Relaxed structures from a DFT study of N2 adsorbed on bare monoclinic ZrO2(-111)

They can include metastable forms and reference structures, such as a clean host or a free molecule. Learned potentials proposed many of the starting structures, and made any amorphous part.

A slab (N2O72Zr36), relaxed in r2SCAN+rVV10 with the first 36 atoms held:
110
Lattice="11.9703 0 0 -4.9808 11.1149 0 0 0 26" pbc="T T F"
O 8.003 3.232 5
O 2.352 6.937 5
O -3.298 10.642 5
O 10.682 0.442 5.446
O 5.032 4.147 5.446
O -0.619 7.852 5.446
O 4.436 0.532 5.537
O -1.214 4.237 5.537
O 5.106 7.942 5.537
O 8.232 0.659 5.926
Zr 9.528 2.347 5.899
O 2.582 4.364 5.926
Zr 3.877 6.052 5.899
O -3.069 8.069 5.926
Zr -1.773 9.757 5.899
O 1.8 2.027 6.142
O 8.12 5.732 6.142
O 2.47 9.437 6.142
Zr 3.832 2.599 6.155
Zr -1.819 6.304 6.155
Zr 4.501 10.009 6.155
Zr 6.307 0.128 6.431
Zr 0.589 0.353 6.428
Zr 0.657 3.833 6.431
Zr 6.909 4.058 6.428
Zr 6.976 7.538 6.431
Zr 1.258 7.763 6.428
O 5.876 2.143 6.948
O 0.226 5.848 6.948
O 6.546 9.553 6.948
O -0.562 2.257 7.149
O 5.758 5.962 7.149
O 0.108 9.667 7.149
O 8.593 3.098 7.498
O 2.943 6.803 7.498
O -2.708 10.508 7.498
O 3.774 2.958 8.14
O -1.875 6.66 8.139
O 4.446 10.367 8.138
O 6.692 0.216 8.511
O 1.045 3.92 8.512
O 7.363 7.626 8.51
O 0.242 0.303 8.739
O 6.561 4.009 8.738
O 0.91 7.711 8.738
Zr -0.107 5.771 9.049
Zr 6.211 9.478 9.049
Zr 5.536 2.072 9.055
O 4.249 0.471 9.202
O -1.399 4.178 9.201
O 4.919 7.884 9.198
Zr -0.276 2.292 9.289
Zr 6.042 5.996 9.289
Zr 0.392 9.701 9.287
Zr 8.618 3.609 9.517
Zr 2.967 7.315 9.516
Zr -2.684 11.018 9.518
O 9.741 1.722 9.605
O 4.09 5.428 9.609
O -1.562 9.131 9.604
Zr 8.449 0.126 9.754
Zr 2.806 3.827 9.767
Zr -2.851 7.536 9.756
O 1.778 1.892 10.075
O 8.098 5.597 10.071
O 2.447 9.304 10.066
O 7.299 1.979 10.293
O 1.648 5.681 10.298
O -4.005 9.387 10.297
O 4.562 2.937 10.677
O -1.087 6.646 10.67
O 5.233 10.35 10.67
O -0.254 2.804 11.311
O 6.069 6.52 11.307
O 0.415 10.211 11.309
O 8.906 3.644 11.657
O 3.248 7.357 11.654
O -2.401 11.049 11.656
O 8.113 0.052 11.856
O 2.468 3.758 11.874
O -3.187 7.462 11.86
Zr 1.431 1.841 12.377
Zr 7.683 2.066 12.368
Zr 7.751 5.548 12.373
Zr 2.029 5.779 12.375
Zr 2.101 9.254 12.376
Zr -3.618 9.476 12.377
O 6.541 3.873 12.632
O 0.218 0.168 12.66
Zr 4.506 3.299 12.686
Zr -1.144 7.005 12.652
O 0.887 7.58 12.663
Zr 5.178 10.712 12.652
O 5.762 1.536 12.891
Zr -1.188 3.554 12.908
O 0.105 5.244 12.89
Zr 5.128 7.262 12.904
O 6.43 8.948 12.897
Zr -0.519 10.96 12.907
O 9.55 1.664 13.273
O 3.891 5.396 13.275
O -1.749 9.074 13.275
O 3.303 1.735 13.363
O -2.347 5.458 13.364
O 3.977 9.165 13.361
O 0.335 2.665 13.808
O 6.643 6.355 13.808
O 1.006 10.076 13.807
N 5.049 3.535 15.201
N 5.333 3.723 16.238

A slab (N2O72Zr36), relaxed in r2SCAN+rVV10 with the first 36 atoms held:
110
Lattice="11.9703 0 0 -4.9808 11.1149 0 0 0 26" pbc="T T F"
O 8.003 3.232 5
O 2.352 6.937 5
O -3.298 10.642 5
O 10.682 0.442 5.446
O 5.032 4.147 5.446
O -0.619 7.852 5.446
O 4.436 0.532 5.537
O -1.214 4.237 5.537
O 5.106 7.942 5.537
O 8.232 0.659 5.926
Zr 9.528 2.347 5.899
O 2.582 4.364 5.926
Zr 3.877 6.052 5.899
O -3.069 8.069 5.926
Zr -1.773 9.757 5.899
O 1.8 2.027 6.142
O 8.12 5.732 6.142
O 2.47 9.437 6.142
Zr 3.832 2.599 6.155
Zr -1.819 6.304 6.155
Zr 4.501 10.009 6.155
Zr 6.307 0.128 6.431
Zr 0.589 0.353 6.428
Zr 0.657 3.833 6.431
Zr 6.909 4.058 6.428
Zr 6.976 7.538 6.431
Zr 1.258 7.763 6.428
O 5.876 2.143 6.948
O 0.226 5.848 6.948
O 6.546 9.553 6.948
O -0.562 2.257 7.149
O 5.758 5.962 7.149
O 0.108 9.667 7.149
O 8.593 3.098 7.498
O 2.943 6.803 7.498
O -2.708 10.508 7.498
O 3.775 2.955 8.139
O -1.874 6.662 8.137
O 4.444 10.368 8.14
O 6.696 0.215 8.512
O 1.043 3.92 8.51
O 7.361 7.626 8.511
O 0.241 0.304 8.738
O 6.56 4.006 8.738
O 0.911 7.713 8.738
Zr 5.543 2.067 9.049
Zr -0.109 5.773 9.049
Zr 6.206 9.482 9.055
O 4.251 0.473 9.201
O -1.401 4.179 9.198
O 4.918 7.881 9.202
Zr -0.278 2.291 9.289
Zr 6.042 5.996 9.287
Zr 0.393 9.702 9.289
Zr 8.617 3.61 9.516
Zr 2.967 7.313 9.518
Zr -2.683 11.019 9.517
O 9.741 1.723 9.609
O 4.089 5.426 9.604
O -1.56 9.131 9.605
Zr 8.457 0.122 9.768
Zr 2.799 3.831 9.757
Zr -2.852 7.536 9.754
O 1.778 1.892 10.071
O 8.098 5.599 10.066
O 2.447 9.302 10.075
O 7.298 1.976 10.299
O 1.645 5.682 10.297
O -4.001 9.388 10.293
O 4.564 2.941 10.67
O -1.087 6.645 10.67
O 5.231 10.347 10.677
O -0.251 2.814 11.307
O 6.065 6.506 11.309
O 0.415 10.214 11.311
O 8.898 3.652 11.654
O 3.249 7.344 11.656
O -2.394 11.054 11.657
O 8.118 0.053 11.874
O 2.463 3.757 11.86
O -3.188 7.462 11.856
Zr 1.431 1.843 12.374
Zr 7.679 2.073 12.375
Zr 7.751 5.549 12.376
Zr 2.032 5.771 12.377
Zr 2.1 9.251 12.378
Zr -3.618 9.476 12.369
O 0.221 0.168 12.631
Zr 4.506 3.3 12.653
O 6.537 3.875 12.663
Zr -1.142 7.006 12.652
O 0.888 7.578 12.66
Zr 5.176 10.709 12.686
O 5.756 1.539 12.891
Zr -1.192 3.557 12.904
O 0.11 5.243 12.897
Zr 5.131 7.255 12.907
O 6.431 8.945 12.891
Zr -0.518 10.963 12.909
O 9.541 1.691 13.274
O 3.901 5.369 13.275
O -1.751 9.073 13.273
O 3.304 1.753 13.364
O -2.343 5.46 13.362
O 3.973 9.145 13.362
O 0.323 2.65 13.808
O 6.656 6.37 13.807
O 1.005 10.075 13.808
N 5.716 10.943 15.2
N 10.974 0.01 16.24

A slab (N2O72Zr36), relaxed in r2SCAN+rVV10 with the first 36 atoms held:
110
Lattice="11.9703 0 0 -4.9808 11.1149 0 0 0 26" pbc="T T F"
O 8.003 3.232 5
O 2.352 6.937 5
O -3.298 10.642 5
O 10.682 0.442 5.446
O 5.032 4.147 5.446
O -0.619 7.852 5.446
O 4.436 0.532 5.537
O -1.214 4.237 5.537
O 5.106 7.942 5.537
O 8.232 0.659 5.926
Zr 9.528 2.347 5.899
O 2.582 4.364 5.926
Zr 3.877 6.052 5.899
O -3.069 8.069 5.926
Zr -1.773 9.757 5.899
O 1.8 2.027 6.142
O 8.12 5.732 6.142
O 2.47 9.437 6.142
Zr 3.832 2.599 6.155
Zr -1.819 6.304 6.155
Zr 4.501 10.009 6.155
Zr 6.307 0.128 6.431
Zr 0.589 0.353 6.428
Zr 0.657 3.833 6.431
Zr 6.909 4.058 6.428
Zr 6.976 7.538 6.431
Zr 1.258 7.763 6.428
O 5.876 2.143 6.948
O 0.226 5.848 6.948
O 6.546 9.553 6.948
O -0.562 2.257 7.149
O 5.758 5.962 7.149
O 0.108 9.667 7.149
O 8.593 3.098 7.498
O 2.943 6.803 7.498
O -2.708 10.508 7.498
O 3.774 2.958 8.14
O -1.875 6.66 8.139
O 4.446 10.367 8.138
O 6.692 0.216 8.511
O 1.045 3.92 8.512
O 7.363 7.625 8.51
O 0.242 0.303 8.739
O 6.561 4.008 8.738
O 0.91 7.711 8.738
Zr -0.107 5.771 9.049
Zr 6.211 9.478 9.049
Zr 5.536 2.072 9.055
O 4.249 0.471 9.202
O -1.399 4.178 9.202
O 4.919 7.884 9.198
Zr -0.276 2.292 9.289
Zr 6.042 5.996 9.289
Zr 0.392 9.701 9.287
Zr 8.618 3.609 9.517
Zr 2.967 7.315 9.516
Zr -2.684 11.018 9.518
O 9.741 1.721 9.605
O 4.091 5.428 9.609
O -1.562 9.13 9.604
Zr 8.449 0.126 9.754
Zr 2.806 3.827 9.768
Zr -2.851 7.536 9.757
O 1.778 1.892 10.075
O 8.098 5.597 10.071
O 2.447 9.304 10.066
O 7.299 1.978 10.293
O 1.647 5.681 10.299
O -4.005 9.387 10.297
O 4.562 2.936 10.677
O -1.087 6.646 10.67
O 5.233 10.35 10.67
O -0.254 2.804 11.311
O 6.069 6.52 11.307
O 0.415 10.211 11.309
O 8.907 3.644 11.656
O 3.248 7.357 11.654
O -2.401 11.049 11.656
O 8.113 0.052 11.856
O 2.468 3.758 11.874
O -3.187 7.462 11.86
Zr 1.431 1.841 12.378
Zr 7.684 2.066 12.368
Zr 7.751 5.548 12.373
Zr 2.029 5.778 12.375
Zr 2.101 9.254 12.376
Zr -3.618 9.476 12.377
O 6.541 3.873 12.629
O 0.219 0.168 12.661
Zr 4.506 3.299 12.685
Zr -1.144 7.005 12.653
O 0.887 7.58 12.663
Zr 5.178 10.711 12.652
O 5.762 1.536 12.892
Zr -1.188 3.553 12.909
O 0.105 5.244 12.891
Zr 5.129 7.262 12.904
O 6.43 8.948 12.897
Zr -0.519 10.96 12.907
O 9.55 1.663 13.273
O 3.891 5.395 13.274
O -1.749 9.073 13.275
O 3.304 1.735 13.363
O -2.346 5.457 13.364
O 3.978 9.164 13.362
O 0.335 2.665 13.808
O 6.643 6.354 13.808
O 1.006 10.075 13.807
N 5.069 3.549 15.195
N 5.367 3.749 16.225
